Relaxed structures from a DFT study of Ti(NEtMe)4 adsorbed on α-cristobalite SiO2(101) with 4.9 single silanols per nm²

They can include metastable forms and reference structures, such as a clean host or a free molecule. Learned potentials proposed many of the starting structures, and made any amorphous part.

A slab (C12H48N4O64Si32Ti), relaxed in r2SCAN+rVV10 with the first 40 atoms held:
161
Lattice="12.8567 0 0 -2.0524 12.6918 0 0 0 32" pbc="T T F"
H 7.08 2.814 5
H 3.353 5.987 5
H -0.375 9.16 5
H 8.755 12.333 5
H 1.73 0.184 5.474
H 10.859 3.357 5.474
H 7.132 6.53 5.474
H 3.405 9.703 5.474
O 5.86 1.102 6.332
O 2.133 4.275 6.332
O 11.262 7.448 6.332
O 7.535 10.621 6.332
Si 6.589 2.542 6.355
Si 2.862 5.715 6.355
Si -0.866 8.888 6.355
Si 8.264 12.061 6.355
Si 2.254 0.294 6.843
O 9.267 0.518 6.773
Si 11.383 3.467 6.843
O 5.539 3.691 6.773
Si 7.656 6.64 6.843
O 1.812 6.864 6.773
Si 3.929 9.813 6.843
O 10.941 10.037 6.773
O 0 2.816 6.898
O 9.129 5.989 6.898
O 5.402 9.162 6.898
O 1.675 12.335 6.898
Si 5.232 0.017 7.345
O 2.383 1.84 7.29
Si 1.505 3.19 7.345
O 11.512 5.013 7.29
Si 10.634 6.363 7.345
O 7.785 8.186 7.29
Si 6.907 9.536 7.345
O 4.058 11.358 7.29
O 7.806 2.577 7.414
O 4.078 5.75 7.414
O 0.351 8.923 7.414
O 9.48 12.096 7.414
Si 5.375 4.889 7.846
Si 9.106 1.719 7.853
O 10.407 2.677 7.863
O 6.678 5.845 7.865
Si 1.652 8.064 7.852
O 2.952 9.021 7.864
Si 10.781 11.238 7.857
O -0.775 12.195 7.864
O 5.254 0.671 8.813
O 1.527 3.831 8.825
O 10.689 7.014 8.816
O 6.866 10.19 8.83
O 5.16 4.277 9.325
O 1.473 7.475 9.348
O 8.931 1.148 9.352
O 10.606 10.672 9.364
O 0.076 2.167 10.248
O 9.191 5.358 10.182
Si 9.992 6.765 10.241
O 1.74 11.696 10.22
Si 4.583 0.421 10.252
Si 0.859 3.586 10.266
O 5.444 8.54 10.268
Si 6.225 9.965 10.3
O 8.979 7.98 10.548
O 3.547 1.623 10.575
O -0.162 4.793 10.6
O 5.224 11.147 10.744
Si 5.65 4.504 10.849
Si 9.382 1.376 10.892
Si 1.929 7.698 10.886
Si 11.064 10.878 10.908
O 7.133 3.912 11.071
O 10.855 0.776 11.17
O 9.515 2.955 11.238
O 5.773 6.076 11.173
O 3.396 7.092 11.179
O 2.046 9.27 11.232
O -0.315 10.294 11.182
Si 8.668 4.322 11.318
O -1.696 12.442 11.295
O 5.729 0.458 11.376
Si 12.404 1.142 11.395
O 2.02 3.612 11.395
O 11.128 6.766 11.392
Si 4.956 7.452 11.367
O 7.434 9.951 11.38
Si 1.243 10.662 11.371
Si 3.339 2.735 11.733
Si -0.398 5.913 11.747
Si 8.743 9.074 11.718
O 8.328 0.619 11.838
O 4.617 3.727 11.824
O 0.862 6.926 11.83
O 10.015 10.069 11.844
Si 4.99 12.314 11.871
O 8.86 5.049 12.773
O 1.527 11.343 12.828
O -0.205 1.84 12.851
O 5.253 8.029 12.859
H 6.191 8.087 13.095
O 8.396 8.284 13.107
H 2.461 11.38 13.095
H 0.709 1.81 13.169
O 3.001 2.001 13.15
H 9.741 4.966 13.163
O -0.731 5.187 13.167
H 8.692 7.366 13.167
H 3.339 1.106 13.273
H -0.415 4.284 13.287
O 4.673 11.751 13.329
H 7.232 2.704 13.352
H 5.911 1.576 13.627
H 2.586 8.603 13.6
H 9.639 2.68 13.778
H 7.382 11.29 13.774
C 6.686 2.156 14.13
H 4.668 9.675 14.198
H 10.321 1.258 14.554
C 9.863 2.227 14.744
C 2.522 8.377 14.664
H 8.769 11.837 14.706
H 6.18 2.908 14.757
H 3.031 7.427 14.835
C 7.869 11.211 14.752
N 7.553 1.306 14.91
H 1.468 8.246 14.913
H 8.197 10.17 14.877
N 4.551 9.775 15.204
Ti 5.226 12.11 15.208
H 10.596 2.858 15.256
H 2.567 10.437 15.292
H 6.444 8.915 15.493
C 3.119 9.512 15.479
C 8.596 2.072 15.578
H 5.115 7.747 15.592
H 4.939 1.209 15.783
H 8.205 3.07 15.83
C 5.418 8.771 15.832
N 6.958 11.619 15.807
H 8.846 1.59 16.527
H 3.024 9.305 16.547
N 3.978 12.354 16.66
C 5.119 0.788 16.775
H 9.594 11.794 16.835
H 5.401 8.893 16.916
H 4.142 0.421 17.131
C 7.469 11.423 17.149
H 10.712 0.546 17.238
H 6.554 2.299 17.332
H 7.635 10.348 17.333
C 8.768 12.171 17.44
C 5.607 1.901 17.697
H 4.879 2.715 17.733
H 4.594 10.639 17.702
C 3.923 11.491 17.818
H 6.701 11.751 17.855
H 2.909 11.102 17.997
H 9.042 12.046 18.489
H 5.756 1.543 18.717
H 4.232 12.015 18.734

The free adsorbate (C12H32N4Ti), relaxed in r2SCAN+rVV10:
49
C12H32N4Ti
Ti -0.019 0.045 -0.184
C -0.028 -2.909 2.609
C 0.856 -1.948 1.816
N 0.273 -0.638 1.592
C 0.033 0.1 2.812
H -0.193 -2.557 3.628
H -1 -3.02 2.125
H 0.441 -3.893 2.671
H 1.08 -2.396 0.842
H 1.822 -1.839 2.341
H -0.248 1.13 2.587
H -0.775 -0.329 3.42
H 0.935 0.13 3.444
C -2.615 -2.398 -2.007
C -1.568 -2.222 -0.91
N -0.407 -1.447 -1.309
C 0.393 -2.069 -2.337
H -3.499 -2.906 -1.615
H -2.227 -2.996 -2.832
H -2.92 -1.43 -2.409
H -2.032 -1.729 -0.044
H -1.251 -3.218 -0.554
H 1.305 -1.493 -2.49
H -0.131 -2.13 -3.3
H 0.675 -3.097 -2.056
C -1.242 3.88 -0.455
C -1.027 2.656 0.433
N -1.386 1.39 -0.184
C -2.777 1.295 -0.559
H -0.71 3.772 -1.401
H -2.299 4.032 -0.674
H -0.875 4.779 0.045
H -1.595 2.794 1.369
H 0.033 2.612 0.719
H -3.019 0.274 -0.856
H -3.037 1.948 -1.402
H -3.437 1.565 0.28
C 3.464 1.167 0.877
C 2.928 0.292 -0.253
N 1.656 0.744 -0.789
C 1.768 1.868 -1.693
H 4.424 0.792 1.24
H 3.611 2.198 0.549
H 2.756 1.169 1.708
H 2.811 -0.731 0.12
H 3.669 0.242 -1.067
H 0.791 2.109 -2.115
H 2.151 2.777 -1.206
H 2.443 1.637 -2.529
